Relaxed point defects in NaSr7Zn8O16 (Cm)

Each is one defect in a periodic cell, named by the atoms that it adds and removes. Nearby atoms may have rearranged, and its site needn't be the most stable one. Unless it was free, the lattice is the bulk crystal's, which may come from another functional.

One O vacancy (Na3O47Sr21Zn24), relaxed in r2SCAN:
95
Lattice="0.0492 0 -11.3631 5.7528 9.9811 -0.0153 23.0112 19.9622 -0.0612" pbc="T T T"
O 10.161 10.004 -10.957
O 9.92 13.284 -11.006
O 15.729 16.672 -10.967
O 21.469 19.969 -10.951
O 4.399 6.63 -10.917
O 21.639 23.305 -10.945
Zn 9.161 11.569 -10.358
Sr 18.423 19.907 -10.063
Na 12.784 13.423 -9.997
Zn 27.037 28.239 -9.972
Zn 4.046 4.939 -9.915
Sr 6.876 6.657 -9.937
Na 6.593 9.912 -9.891
Zn 15.551 15.023 -9.933
Na 18.374 16.638 -9.93
Zn 15.538 18.336 -9.932
Zn 21.251 21.646 -9.935
Sr 24.054 23.385 -9.927
O 19.671 21.659 -8.722
O 25.614 24.97 -8.655
O 8.349 8.299 -8.607
O 8.508 11.697 -8.557
O 14.131 14.996 -8.615
O 19.863 18.34 -8.643
O 5.441 4.89 -8.471
O 5.431 8.273 -8.465
O 16.947 15.016 -8.485
O 16.925 18.517 -8.477
O 22.663 21.664 -8.504
Zn 1.185 1.654 -7.268
Zn 12.688 14.963 -7.283
Zn 18.43 18.294 -7.305
Zn 24.191 25.025 -7.285
Sr 3.903 3.397 -7.153
Sr 3.976 6.658 -7.212
Zn 6.919 8.305 -7.25
Sr 9.596 9.949 -7.167
Sr 15.506 16.664 -7.23
Sr 21.319 19.94 -7.245
Sr 21.298 23.341 -7.227
Zn 12.936 11.661 -7.098
O 24.449 23.308 -6.268
O 7.195 6.641 -6.196
O 7.174 9.984 -6.201
O 12.928 13.315 -6.182
O 18.691 16.676 -6.208
O 18.699 19.978 -6.217
O 9.984 11.653 -5.286
O 15.683 18.306 -5.255
O 21.465 21.638 -5.277
O 27.249 28.296 -5.286
O 4.18 5.004 -5.226
O 15.746 14.968 -5.244
Sr 18.978 18.294 -4.264
Sr 24.704 24.952 -4.256
Sr 1.706 1.67 -4.207
Zn 4.501 6.661 -4.203
Sr 7.445 8.331 -4.219
Zn 10.263 9.99 -4.231
Sr 13.233 11.659 -4.167
Zn 10.28 13.318 -4.234
Sr 13.224 14.987 -4.244
Zn 16.023 16.646 -4.235
Zn 21.802 19.978 -4.244
Zn 21.79 23.286 -4.224
O 5.99 6.666 -2.968
O 11.761 13.327 -2.982
O 17.499 16.636 -2.981
O 17.51 19.958 -3.019
O 6.003 10.026 -2.898
O 23.264 23.248 -2.945
O 3.118 3.321 -2.802
O 8.869 9.998 -2.782
O 14.63 13.313 -2.781
O 14.612 16.645 -2.818
O 20.391 19.967 -2.837
O 26.114 26.617 -2.818
Sr 10.444 11.661 -1.559
Zn 18.932 19.938 -1.575
Sr 4.612 4.991 -1.492
Zn 7.411 6.666 -1.514
Zn 13.175 13.336 -1.467
Sr 16.12 14.985 -1.51
Zn 18.913 16.617 -1.474
Sr 16.113 18.295 -1.53
Sr 21.823 21.624 -1.518
Zn 24.737 23.282 -1.511
Sr 27.623 28.283 -1.543
Zn 7.448 9.973 -1.423
O 12.881 11.629 -0.581
O 18.589 18.304 -0.562
O 7.05 8.31 -0.508
O 12.834 14.993 -0.53
O 24.308 24.932 -0.549
O 1.621 1.653 -0.317
